Relaxed structures from a DFT study of these cases:
- a 2-atom Rh cluster on Ag(111)
- a single Rh adatom on Ag(111)
- a 3-atom Rh cluster on Ag(111)
- a 4-atom Rh cluster on Ag(111)
- a 5-atom Rh cluster on Ag(111)
- a 6-atom Rh cluster on Ag(111)

They can include metastable forms and reference structures, such as a clean host or a free molecule. Learned potentials proposed many of the starting structures, and made any amorphous part.

A slab (Ag64Rh5, net moment 4.2 μB), relaxed in RPBE with the first 32 atoms held:
69
Lattice="11.9102 0 0 5.9551 10.3145 0 0 0 26.4407" pbc="T T F"
Ag 1.488 0.859 2.066
Ag 4.466 0.859 2.066
Ag 7.444 0.859 2.066
Ag 10.421 0.859 2.066
Ag 2.978 3.438 2.066
Ag 5.955 3.438 2.066
Ag 8.933 3.438 2.066
Ag 11.911 3.438 2.066
Ag 4.466 6.017 2.066
Ag 7.444 6.017 2.066
Ag 10.421 6.017 2.066
Ag 13.399 6.017 2.066
Ag 5.955 8.595 2.066
Ag 8.933 8.595 2.066
Ag 11.911 8.595 2.066
Ag 14.887 8.595 2.066
Ag 2.978 1.719 4.497
Ag 5.955 1.719 4.497
Ag 8.933 1.719 4.497
Ag 11.911 1.719 4.497
Ag 4.466 4.298 4.497
Ag 7.444 4.298 4.497
Ag 10.421 4.298 4.497
Ag 13.399 4.298 4.497
Ag 5.955 6.877 4.497
Ag 8.933 6.877 4.497
Ag 11.911 6.877 4.497
Ag 14.887 6.877 4.497
Ag 7.444 9.455 4.497
Ag 10.421 9.455 4.497
Ag 13.399 9.455 4.497
Ag 16.377 9.455 4.497
Ag 10.402 2.556 6.848
Ag 11.927 5.18 6.813
Ag 10.412 7.777 6.849
Ag 2.952 0.026 6.884
Ag 11.91 0.009 6.934
Ag 7.433 2.548 6.896
Ag 1.518 2.582 6.857
Ag 4.468 2.592 6.918
Ag 8.911 5.127 6.872
Ag 2.997 5.159 6.903
Ag 5.988 5.161 6.934
Ag 7.443 7.702 6.918
Ag 13.373 7.74 6.944
Ag 16.372 7.735 6.906
Ag 11.897 10.28 6.936
Ag 14.896 10.306 6.918
Ag 11.892 3.448 9.069
Ag 10.41 6.05 9.072
Ag 8.88 8.707 9.244
Ag 7.407 0.787 9.322
Ag 4.465 0.866 9.32
Ag 8.889 3.334 9.307
Ag 5.968 3.436 9.323
Ag 4.539 6.012 9.317
Ag 13.499 5.991 9.32
Ag 5.954 8.592 9.32
Ag 14.881 8.581 9.324
Ag 10.403 0.846 9.427
Ag 1.46 0.919 9.382
Ag 2.996 3.439 9.425
Ag 7.549 6.021 9.62
Ag 11.852 8.51 9.633
Rh 10.858 2.789 11.508
Rh 12.996 4.027 11.501
Rh 9.619 4.871 11.469
Rh 11.807 6.144 11.48
Rh 9.624 7.374 11.472

A slab (Ag64Rh5, net moment 4 μB), relaxed in PBEsol with the first 32 atoms held:
69
Lattice="11.467 0 0 5.7335 9.9307 0 0 0 25.4569" pbc="T T F"
Ag 1.433 0.827 1.989
Ag 4.3 0.827 1.989
Ag 7.167 0.827 1.989
Ag 10.034 0.827 1.989
Ag 2.867 3.31 1.989
Ag 5.734 3.31 1.989
Ag 8.601 3.31 1.989
Ag 11.467 3.31 1.989
Ag 4.3 5.793 1.989
Ag 7.167 5.793 1.989
Ag 10.034 5.793 1.989
Ag 12.901 5.793 1.989
Ag 5.734 8.275 1.989
Ag 8.601 8.275 1.989
Ag 11.467 8.275 1.989
Ag 14.333 8.275 1.989
Ag 2.867 1.655 4.33
Ag 5.734 1.655 4.33
Ag 8.601 1.655 4.33
Ag 11.467 1.655 4.33
Ag 4.3 4.138 4.33
Ag 7.167 4.138 4.33
Ag 10.034 4.138 4.33
Ag 12.901 4.138 4.33
Ag 5.734 6.621 4.33
Ag 8.601 6.621 4.33
Ag 11.467 6.621 4.33
Ag 14.333 6.621 4.33
Ag 7.167 9.103 4.33
Ag 10.034 9.103 4.33
Ag 12.9 9.103 4.33
Ag 15.767 9.103 4.33
Ag 2.84 0.033 6.635
Ag 7.151 2.448 6.641
Ag 1.465 2.485 6.61
Ag 10.012 2.454 6.594
Ag 8.575 4.933 6.622
Ag 2.892 4.967 6.644
Ag 11.486 4.994 6.557
Ag 10.021 7.493 6.606
Ag 0.006 0.004 6.684
Ag 4.308 2.491 6.662
Ag 5.763 4.966 6.687
Ag 7.162 7.413 6.668
Ag 15.763 7.449 6.661
Ag 12.876 7.458 6.688
Ag 11.452 9.9 6.688
Ag 14.337 9.918 6.665
Ag 11.438 3.336 8.726
Ag 10.023 5.818 8.743
Ag 8.555 3.2 8.949
Ag 8.538 8.397 8.899
Ag 4.294 0.833 8.987
Ag 7.129 0.756 8.986
Ag 2.906 3.303 9.043
Ag 5.752 3.305 8.986
Ag 4.369 5.786 8.982
Ag 13.002 5.766 8.958
Ag 5.733 8.27 8.987
Ag 14.322 8.254 8.99
Ag 10.009 0.79 9.052
Ag 1.39 0.906 9.064
Ag 7.258 5.794 9.232
Ag 11.412 8.2 9.24
Rh 9.256 7.107 11.049
Rh 10.471 2.615 11.071
Rh 12.57 3.834 11.06
Rh 9.251 4.658 11.063
Rh 11.398 5.913 11.072

A slab (Ag64Rh5, net moment 6 μB), relaxed in RPBE with the first 32 atoms held:
69
Lattice="11.9102 0 0 5.9551 10.3145 0 0 0 26.4407" pbc="T T F"
Ag 1.488 0.859 2.066
Ag 4.466 0.859 2.066
Ag 7.444 0.859 2.066
Ag 10.421 0.859 2.066
Ag 2.978 3.438 2.066
Ag 5.955 3.438 2.066
Ag 8.933 3.438 2.066
Ag 11.911 3.438 2.066
Ag 4.466 6.017 2.066
Ag 7.444 6.017 2.066
Ag 10.421 6.017 2.066
Ag 13.399 6.017 2.066
Ag 5.955 8.595 2.066
Ag 8.933 8.595 2.066
Ag 11.911 8.595 2.066
Ag 14.887 8.595 2.066
Ag 2.978 1.719 4.497
Ag 5.955 1.719 4.497
Ag 8.933 1.719 4.497
Ag 11.911 1.719 4.497
Ag 4.466 4.298 4.497
Ag 7.444 4.298 4.497
Ag 10.421 4.298 4.497
Ag 13.399 4.298 4.497
Ag 5.955 6.877 4.497
Ag 8.933 6.877 4.497
Ag 11.911 6.877 4.497
Ag 14.887 6.877 4.497
Ag 7.444 9.455 4.497
Ag 10.421 9.455 4.497
Ag 13.399 9.455 4.497
Ag 16.377 9.455 4.497
Ag 13.38 7.747 6.824
Ag 2.977 0 6.904
Ag 5.96 0.003 6.918
Ag 8.928 0.039 6.851
Ag 1.496 2.592 6.925
Ag 4.459 2.577 6.912
Ag 7.441 2.572 6.914
Ag 10.437 2.569 6.919
Ag 3.01 5.144 6.861
Ag 5.967 5.15 6.901
Ag 11.874 5.142 6.851
Ag 8.936 5.163 6.914
Ag 4.493 7.714 6.861
Ag 7.442 7.743 6.912
Ag 10.421 7.73 6.918
Ag 5.947 10.301 6.925
Ag 13.38 5.965 9.074
Ag 14.923 8.638 9.075
Ag 1.486 0.86 9.314
Ag 4.459 0.869 9.32
Ag 5.968 3.423 9.323
Ag 8.939 3.434 9.316
Ag 4.516 5.987 9.346
Ag 7.463 6.012 9.323
Ag 8.92 8.596 9.32
Ag 11.873 8.616 9.339
Ag 7.44 0.848 9.432
Ag 10.419 0.858 9.373
Ag 11.911 3.441 9.373
Ag 2.994 3.451 9.435
Ag 10.429 6.025 9.432
Ag 5.951 8.573 9.435
Rh 14.603 5.588 11.491
Rh 12.418 6.846 11.479
Rh 15.86 7.766 11.491
Rh 13.679 9.029 11.479
Rh 14.129 7.313 13.342

A slab (Ag64Rh5, net moment 5 μB), relaxed in PBEsol with the first 32 atoms held:
69
Lattice="11.467 0 0 5.7335 9.9307 0 0 0 25.4569" pbc="T T F"
Ag 1.433 0.827 1.989
Ag 4.3 0.827 1.989
Ag 7.167 0.827 1.989
Ag 10.034 0.827 1.989
Ag 2.867 3.31 1.989
Ag 5.734 3.31 1.989
Ag 8.601 3.31 1.989
Ag 11.467 3.31 1.989
Ag 4.3 5.793 1.989
Ag 7.167 5.793 1.989
Ag 10.034 5.793 1.989
Ag 12.901 5.793 1.989
Ag 5.734 8.275 1.989
Ag 8.601 8.275 1.989
Ag 11.467 8.275 1.989
Ag 14.333 8.275 1.989
Ag 2.867 1.655 4.33
Ag 5.734 1.655 4.33
Ag 8.601 1.655 4.33
Ag 11.467 1.655 4.33
Ag 4.3 4.138 4.33
Ag 7.167 4.138 4.33
Ag 10.034 4.138 4.33
Ag 12.901 4.138 4.33
Ag 5.734 6.621 4.33
Ag 8.601 6.621 4.33
Ag 11.467 6.621 4.33
Ag 14.333 6.621 4.33
Ag 7.167 9.103 4.33
Ag 10.034 9.103 4.33
Ag 12.9 9.103 4.33
Ag 15.767 9.103 4.33
Ag 8.597 0.044 6.601
Ag 2.903 4.948 6.605
Ag 11.427 4.946 6.601
Ag 5.753 4.953 6.646
Ag 4.333 7.425 6.605
Ag 12.876 7.462 6.566
Ag 2.866 0 6.657
Ag 5.736 0.009 6.663
Ag 1.439 2.494 6.675
Ag 4.295 2.479 6.662
Ag 7.166 2.48 6.662
Ag 10.052 2.472 6.673
Ag 8.602 4.967 6.662
Ag 10.027 7.441 6.663
Ag 7.167 7.453 6.662
Ag 5.726 9.919 6.675
Ag 12.891 5.75 8.723
Ag 14.366 8.305 8.724
Ag 1.431 0.829 8.975
Ag 4.296 0.834 8.984
Ag 10.031 0.818 9.034
Ag 5.748 3.295 8.984
Ag 8.611 3.304 8.976
Ag 11.474 3.317 9.035
Ag 4.359 5.758 8.978
Ag 7.187 5.787 8.984
Ag 8.592 8.275 8.985
Ag 11.428 8.298 8.97
Ag 7.167 0.825 9.066
Ag 2.885 3.311 9.073
Ag 10.035 5.793 9.066
Ag 5.741 8.258 9.073
Rh 11.925 6.58 11.043
Rh 13.163 8.724 11.043
Rh 14.067 5.348 11.057
Rh 15.301 7.485 11.057
Rh 13.602 7.041 12.846

A slab (Ag64Rh6, net moment 4.9 μB), relaxed in r2SCAN+rVV10 with the first 32 atoms held:
70
Lattice="11.5315 0 0 5.7657 9.9866 0 0 0 25.6" pbc="T T F"
Ag 1.441 0.832 2
Ag 4.324 0.832 2
Ag 7.207 0.832 2
Ag 10.09 0.832 2
Ag 2.883 3.329 2
Ag 5.766 3.329 2
Ag 8.649 3.329 2
Ag 11.532 3.329 2
Ag 4.324 5.826 2
Ag 7.207 5.826 2
Ag 10.09 5.826 2
Ag 12.973 5.826 2
Ag 5.766 8.322 2
Ag 8.649 8.322 2
Ag 11.532 8.322 2
Ag 14.414 8.322 2
Ag 2.883 1.664 4.354
Ag 5.766 1.664 4.354
Ag 8.649 1.664 4.354
Ag 11.532 1.664 4.354
Ag 4.324 4.161 4.354
Ag 7.207 4.161 4.354
Ag 10.09 4.161 4.354
Ag 12.973 4.161 4.354
Ag 5.766 6.658 4.354
Ag 8.649 6.658 4.354
Ag 11.532 6.658 4.354
Ag 14.414 6.658 4.354
Ag 7.207 9.154 4.354
Ag 10.09 9.154 4.354
Ag 12.973 9.154 4.354
Ag 15.856 9.154 4.354
Ag 10.087 2.521 6.641
Ag 12.975 2.521 6.641
Ag 5.765 9.95 6.593
Ag 8.69 9.959 6.633
Ag 14.372 9.959 6.634
Ag 5.766 0.024 6.703
Ag 4.303 2.507 6.729
Ag 7.228 2.507 6.729
Ag 5.763 5 6.708
Ag 8.651 4.986 6.71
Ag 11.53 5.023 6.663
Ag 14.408 4.986 6.712
Ag 7.217 7.484 6.718
Ag 10.081 7.493 6.717
Ag 12.98 7.492 6.719
Ag 15.843 7.484 6.718
Ag 1.48 0.795 8.777
Ag 10.053 0.796 8.777
Ag 11.533 3.361 8.924
Ag 5.765 3.318 9.042
Ag 10.072 5.886 9.049
Ag 5.761 8.264 9.047
Ag 11.529 8.355 9.04
Ag 4.317 0.832 9.078
Ag 7.216 0.833 9.079
Ag 4.31 5.798 9.071
Ag 7.213 5.799 9.069
Ag 12.982 5.885 9.053
Ag 2.867 3.33 9.176
Ag 8.665 3.333 9.178
Ag 8.627 8.333 9.171
Ag 14.429 8.333 9.171
Rh 1.193 1.983 11.115
Rh 10.337 1.99 11.115
Rh 6.982 9.561 11.179
Rh 16.068 9.566 11.178
Rh 10.332 4.381 11.278
Rh 12.751 4.373 11.283

A slab (Ag64Rh6, net moment 7.2 μB), relaxed in r2SCAN+rVV10 with the first 32 atoms held:
70
Lattice="11.5315 0 0 5.7657 9.9866 0 0 0 25.6" pbc="T T F"
Ag 1.441 0.832 2
Ag 4.324 0.832 2
Ag 7.207 0.832 2
Ag 10.09 0.832 2
Ag 2.883 3.329 2
Ag 5.766 3.329 2
Ag 8.649 3.329 2
Ag 11.532 3.329 2
Ag 4.324 5.826 2
Ag 7.207 5.826 2
Ag 10.09 5.826 2
Ag 12.973 5.826 2
Ag 5.766 8.322 2
Ag 8.649 8.322 2
Ag 11.532 8.322 2
Ag 14.414 8.322 2
Ag 2.883 1.664 4.354
Ag 5.766 1.664 4.354
Ag 8.649 1.664 4.354
Ag 11.532 1.664 4.354
Ag 4.324 4.161 4.354
Ag 7.207 4.161 4.354
Ag 10.09 4.161 4.354
Ag 12.973 4.161 4.354
Ag 5.766 6.658 4.354
Ag 8.649 6.658 4.354
Ag 11.532 6.658 4.354
Ag 14.414 6.658 4.354
Ag 7.207 9.154 4.354
Ag 10.09 9.154 4.354
Ag 12.973 9.154 4.354
Ag 15.856 9.154 4.354
Ag 8.68 0 6.599
Ag 7.223 2.53 6.642
Ag 4.35 7.458 6.648
Ag 11.487 9.975 6.63
Ag 2.863 0.007 6.696
Ag 1.435 2.487 6.704
Ag 4.332 2.502 6.722
Ag 10.1 2.512 6.684
Ag 5.781 4.956 6.67
Ag 8.664 5.006 6.693
Ag 11.548 5.012 6.725
Ag 14.385 4.998 6.695
Ag 7.176 7.49 6.726
Ag 10.056 7.493 6.682
Ag 12.932 7.481 6.67
Ag 5.756 9.958 6.731
Ag 7.2 0.81 8.757
Ag 14.422 8.31 8.811
Ag 4.399 5.689 8.943
Ag 10.108 0.925 9.026
Ag 2.869 3.322 9.046
Ag 11.552 3.382 9.048
Ag 7.21 5.814 9.043
Ag 8.571 8.322 9.049
Ag 11.414 8.344 9.023
Ag 1.393 0.82 9.059
Ag 4.245 0.829 9.082
Ag 8.672 3.388 9.07
Ag 10.109 5.854 9.053
Ag 5.815 3.235 9.15
Ag 13.023 5.882 9.259
Ag 5.683 8.287 9.264
Rh 6.077 0.31 11.114
Rh 8.237 1.539 11.099
Rh 15.175 6.953 11.111
Rh 13.018 8.111 11.177
Rh 15.299 9.403 11.184
Rh 13.55 9.825 12.952

A slab (Ag64Rh6, net moment 9.3 μB), relaxed in r2SCAN+rVV10 with the first 32 atoms held:
70
Lattice="11.5315 0 0 5.7657 9.9866 0 0 0 25.6" pbc="T T F"
Ag 1.441 0.832 2
Ag 4.324 0.832 2
Ag 7.207 0.832 2
Ag 10.09 0.832 2
Ag 2.883 3.329 2
Ag 5.766 3.329 2
Ag 8.649 3.329 2
Ag 11.532 3.329 2
Ag 4.324 5.826 2
Ag 7.207 5.826 2
Ag 10.09 5.826 2
Ag 12.973 5.826 2
Ag 5.766 8.322 2
Ag 8.649 8.322 2
Ag 11.532 8.322 2
Ag 14.414 8.322 2
Ag 2.883 1.664 4.354
Ag 5.766 1.664 4.354
Ag 8.649 1.664 4.354
Ag 11.532 1.664 4.354
Ag 4.324 4.161 4.354
Ag 7.207 4.161 4.354
Ag 10.09 4.161 4.354
Ag 12.973 4.161 4.354
Ag 5.766 6.658 4.354
Ag 8.649 6.658 4.354
Ag 11.532 6.658 4.354
Ag 14.414 6.658 4.354
Ag 7.207 9.154 4.354
Ag 10.09 9.154 4.354
Ag 12.973 9.154 4.354
Ag 15.856 9.154 4.354
Ag 5.766 9.961 6.61
Ag 8.707 9.97 6.64
Ag 14.358 9.97 6.64
Ag 5.767 0.033 6.741
Ag 1.452 2.505 6.653
Ag 4.322 2.503 6.71
Ag 7.212 2.503 6.711
Ag 10.082 2.505 6.654
Ag 5.767 5.001 6.709
Ag 8.65 5.004 6.691
Ag 11.532 4.977 6.701
Ag 14.415 5.004 6.691
Ag 7.207 7.501 6.716
Ag 10.102 7.484 6.694
Ag 12.963 7.484 6.694
Ag 15.857 7.5 6.716
Ag 1.488 0.723 8.815
Ag 10.046 0.723 8.815
Ag 11.533 3.183 8.987
Ag 2.908 3.388 9.046
Ag 8.627 3.389 9.047
Ag 10.11 5.882 9.049
Ag 12.956 5.882 9.049
Ag 11.533 8.381 9.046
Ag 5.768 3.341 9.06
Ag 4.316 5.84 9.059
Ag 7.219 5.84 9.059
Ag 5.767 8.295 9.138
Ag 8.671 8.322 9.071
Ag 14.395 8.322 9.071
Ag 4.298 0.881 9.163
Ag 7.237 0.881 9.163
Rh 11.534 0.453 11.06
Rh 2.048 1.871 11.17
Rh 9.491 1.873 11.171
Rh 10.281 4.211 11.197
Rh 12.786 4.208 11.194
Rh 11.536 2.485 12.653

A slab (Ag64Rh6, net moment 3.7 μB), relaxed in RPBE with the first 32 atoms held:
70
Lattice="11.9102 0 0 5.9551 10.3145 0 0 0 26.4407" pbc="T T F"
Ag 1.488 0.859 2.066
Ag 4.466 0.859 2.066
Ag 7.444 0.859 2.066
Ag 10.421 0.859 2.066
Ag 2.978 3.438 2.066
Ag 5.955 3.438 2.066
Ag 8.933 3.438 2.066
Ag 11.911 3.438 2.066
Ag 4.466 6.017 2.066
Ag 7.444 6.017 2.066
Ag 10.421 6.017 2.066
Ag 13.399 6.017 2.066
Ag 5.955 8.595 2.066
Ag 8.933 8.595 2.066
Ag 11.911 8.595 2.066
Ag 14.887 8.595 2.066
Ag 2.978 1.719 4.497
Ag 5.955 1.719 4.497
Ag 8.933 1.719 4.497
Ag 11.911 1.719 4.497
Ag 4.466 4.298 4.497
Ag 7.444 4.298 4.497
Ag 10.421 4.298 4.497
Ag 13.399 4.298 4.497
Ag 5.955 6.877 4.497
Ag 8.933 6.877 4.497
Ag 11.911 6.877 4.497
Ag 14.887 6.877 4.497
Ag 7.444 9.455 4.497
Ag 10.421 9.455 4.497
Ag 13.399 9.455 4.497
Ag 16.377 9.455 4.497
Ag 5.955 10.28 6.805
Ag 8.973 10.284 6.84
Ag 14.848 10.284 6.84
Ag 5.955 0.019 6.905
Ag 4.438 2.591 6.94
Ag 7.473 2.591 6.94
Ag 10.424 2.6 6.858
Ag 13.397 2.599 6.858
Ag 5.955 5.162 6.911
Ag 8.943 5.151 6.925
Ag 11.91 5.189 6.879
Ag 14.877 5.151 6.925
Ag 7.447 7.737 6.938
Ag 10.406 7.73 6.945
Ag 13.414 7.73 6.946
Ag 16.373 7.737 6.938
Ag 1.539 0.806 9.058
Ag 10.37 0.807 9.058
Ag 11.911 3.49 9.213
Ag 4.466 0.86 9.347
Ag 7.443 0.86 9.347
Ag 5.955 3.429 9.315
Ag 4.46 5.99 9.339
Ag 7.449 5.99 9.338
Ag 11.91 8.623 9.318
Ag 10.401 6.069 9.376
Ag 13.418 6.069 9.376
Ag 5.955 8.555 9.38
Ag 2.947 3.443 9.483
Ag 8.964 3.444 9.483
Ag 8.901 8.61 9.48
Ag 14.919 8.611 9.481
Rh 1.203 2.059 11.416
Rh 10.71 2.06 11.417
Rh 7.191 9.933 11.546
Rh 16.631 9.933 11.546
Rh 10.69 4.484 11.647
Rh 13.136 4.484 11.647

A slab (Ag64Rh6, net moment 0.1 μB), relaxed in PBEsol with the first 32 atoms held:
70
Lattice="11.467 0 0 5.7335 9.9307 0 0 0 25.4569" pbc="T T F"
Ag 1.433 0.827 1.989
Ag 4.3 0.827 1.989
Ag 7.167 0.827 1.989
Ag 10.034 0.827 1.989
Ag 2.867 3.31 1.989
Ag 5.734 3.31 1.989
Ag 8.601 3.31 1.989
Ag 11.467 3.31 1.989
Ag 4.3 5.793 1.989
Ag 7.167 5.793 1.989
Ag 10.034 5.793 1.989
Ag 12.901 5.793 1.989
Ag 5.734 8.275 1.989
Ag 8.601 8.275 1.989
Ag 11.467 8.275 1.989
Ag 14.333 8.275 1.989
Ag 2.867 1.655 4.33
Ag 5.734 1.655 4.33
Ag 8.601 1.655 4.33
Ag 11.467 1.655 4.33
Ag 4.3 4.138 4.33
Ag 7.167 4.138 4.33
Ag 10.034 4.138 4.33
Ag 12.901 4.138 4.33
Ag 5.734 6.621 4.33
Ag 8.601 6.621 4.33
Ag 11.467 6.621 4.33
Ag 14.333 6.621 4.33
Ag 7.167 9.103 4.33
Ag 10.034 9.103 4.33
Ag 12.9 9.103 4.33
Ag 15.767 9.103 4.33
Ag 10.032 2.508 6.604
Ag 12.903 2.507 6.603
Ag 11.466 5 6.627
Ag 5.734 9.894 6.554
Ag 8.644 9.903 6.594
Ag 14.291 9.903 6.595
Ag 5.734 0.025 6.663
Ag 4.279 2.496 6.689
Ag 7.189 2.496 6.689
Ag 5.733 4.974 6.67
Ag 8.605 4.962 6.673
Ag 14.327 4.962 6.674
Ag 7.176 7.445 6.682
Ag 15.758 7.445 6.682
Ag 10.025 7.452 6.681
Ag 12.908 7.451 6.682
Ag 1.471 0.786 8.722
Ag 9.997 0.787 8.722
Ag 11.469 3.35 8.874
Ag 4.293 0.833 9.016
Ag 7.176 0.834 9.017
Ag 5.734 3.303 8.984
Ag 4.288 5.768 9.011
Ag 7.176 5.769 9.01
Ag 10.02 5.857 9.006
Ag 12.91 5.856 9.009
Ag 5.732 8.222 9.009
Ag 11.466 8.315 8.982
Ag 2.846 3.317 9.117
Ag 8.623 3.319 9.118
Ag 8.581 8.289 9.111
Ag 14.352 8.289 9.112
Rh 1.188 1.972 11.023
Rh 10.282 1.976 11.023
Rh 6.946 9.515 11.112
Rh 15.984 9.517 11.113
Rh 10.274 4.349 11.214
Rh 12.674 4.344 11.217

A slab (Ag64Rh6, net moment 6.5 μB), relaxed in RPBE with the first 32 atoms held:
70
Lattice="11.9102 0 0 5.9551 10.3145 0 0 0 26.4407" pbc="T T F"
Ag 1.488 0.859 2.066
Ag 4.466 0.859 2.066
Ag 7.444 0.859 2.066
Ag 10.421 0.859 2.066
Ag 2.978 3.438 2.066
Ag 5.955 3.438 2.066
Ag 8.933 3.438 2.066
Ag 11.911 3.438 2.066
Ag 4.466 6.017 2.066
Ag 7.444 6.017 2.066
Ag 10.421 6.017 2.066
Ag 13.399 6.017 2.066
Ag 5.955 8.595 2.066
Ag 8.933 8.595 2.066
Ag 11.911 8.595 2.066
Ag 14.887 8.595 2.066
Ag 2.978 1.719 4.497
Ag 5.955 1.719 4.497
Ag 8.933 1.719 4.497
Ag 11.911 1.719 4.497
Ag 4.466 4.298 4.497
Ag 7.444 4.298 4.497
Ag 10.421 4.298 4.497
Ag 13.399 4.298 4.497
Ag 5.955 6.877 4.497
Ag 8.933 6.877 4.497
Ag 11.911 6.877 4.497
Ag 14.887 6.877 4.497
Ag 7.444 9.455 4.497
Ag 10.421 9.455 4.497
Ag 13.399 9.455 4.497
Ag 16.377 9.455 4.497
Ag 8.964 -0.001 6.817
Ag 7.464 2.612 6.848
Ag 11.871 10.3 6.846
Ag 2.963 0.009 6.909
Ag 1.484 2.571 6.91
Ag 4.478 2.579 6.93
Ag 10.431 2.589 6.907
Ag 5.966 5.122 6.886
Ag 8.953 5.166 6.908
Ag 11.934 5.179 6.933
Ag 14.863 5.167 6.911
Ag 4.49 7.71 6.859
Ag 7.411 7.739 6.937
Ag 10.395 7.742 6.9
Ag 13.363 7.731 6.887
Ag 5.942 10.287 6.949
Ag 7.433 0.852 9.039
Ag 14.901 8.585 9.102
Ag 4.544 5.892 9.239
Ag 1.451 0.849 9.332
Ag 10.445 0.953 9.342
Ag 2.97 3.432 9.318
Ag 11.938 3.495 9.323
Ag 7.455 6.008 9.32
Ag 10.445 6.041 9.329
Ag 8.858 8.598 9.327
Ag 11.802 8.615 9.338
Ag 4.406 0.852 9.392
Ag 6.005 3.355 9.421
Ag 8.957 3.485 9.384
Ag 13.46 6.091 9.597
Ag 5.862 8.569 9.6
Rh 8.518 1.538 11.443
Rh 6.32 0.28 11.456
Rh 15.673 7.208 11.45
Rh 13.482 8.395 11.535
Rh 15.773 9.7 11.541
Rh 13.994 10.158 13.334

A slab (Ag64Rh6, net moment 5.7 μB), relaxed in PBEsol with the first 32 atoms held:
70
Lattice="11.467 0 0 5.7335 9.9307 0 0 0 25.4569" pbc="T T F"
Ag 1.433 0.827 1.989
Ag 4.3 0.827 1.989
Ag 7.167 0.827 1.989
Ag 10.034 0.827 1.989
Ag 2.867 3.31 1.989
Ag 5.734 3.31 1.989
Ag 8.601 3.31 1.989
Ag 11.467 3.31 1.989
Ag 4.3 5.793 1.989
Ag 7.167 5.793 1.989
Ag 10.034 5.793 1.989
Ag 12.901 5.793 1.989
Ag 5.734 8.275 1.989
Ag 8.601 8.275 1.989
Ag 11.467 8.275 1.989
Ag 14.333 8.275 1.989
Ag 2.867 1.655 4.33
Ag 5.734 1.655 4.33
Ag 8.601 1.655 4.33
Ag 11.467 1.655 4.33
Ag 4.3 4.138 4.33
Ag 7.167 4.138 4.33
Ag 10.034 4.138 4.33
Ag 12.901 4.138 4.33
Ag 5.734 6.621 4.33
Ag 8.601 6.621 4.33
Ag 11.467 6.621 4.33
Ag 14.333 6.621 4.33
Ag 7.167 9.103 4.33
Ag 10.034 9.103 4.33
Ag 12.9 9.103 4.33
Ag 15.767 9.103 4.33
Ag 8.636 -0.001 6.562
Ag 7.186 2.517 6.604
Ag 5.751 4.927 6.63
Ag 4.327 7.418 6.614
Ag 12.861 7.441 6.634
Ag 10.001 7.453 6.647
Ag 11.423 9.918 6.592
Ag 2.847 0.008 6.658
Ag 1.429 2.475 6.664
Ag 4.311 2.49 6.681
Ag 10.045 2.499 6.65
Ag 8.618 4.981 6.652
Ag 11.486 4.985 6.685
Ag 14.305 4.972 6.659
Ag 7.137 7.449 6.686
Ag 5.725 9.903 6.694
Ag 7.161 0.801 8.698
Ag 14.341 8.263 8.765
Ag 4.381 5.653 8.884
Ag 1.386 0.817 8.998
Ag 4.221 0.828 9.025
Ag 10.049 0.919 8.98
Ag 2.854 3.304 8.985
Ag 8.625 3.374 9.014
Ag 11.489 3.364 8.989
Ag 7.174 5.784 8.981
Ag 10.055 5.823 8.991
Ag 8.525 8.279 8.989
Ag 11.355 8.299 8.981
Ag 5.788 3.213 9.092
Ag 12.951 5.855 9.213
Ag 5.647 8.246 9.216
Rh 6.033 0.318 11.029
Rh 8.191 1.547 11.011
Rh 15.099 6.909 11.027
Rh 12.962 8.086 11.121
Rh 15.192 9.349 11.124
Rh 13.444 9.836 12.856
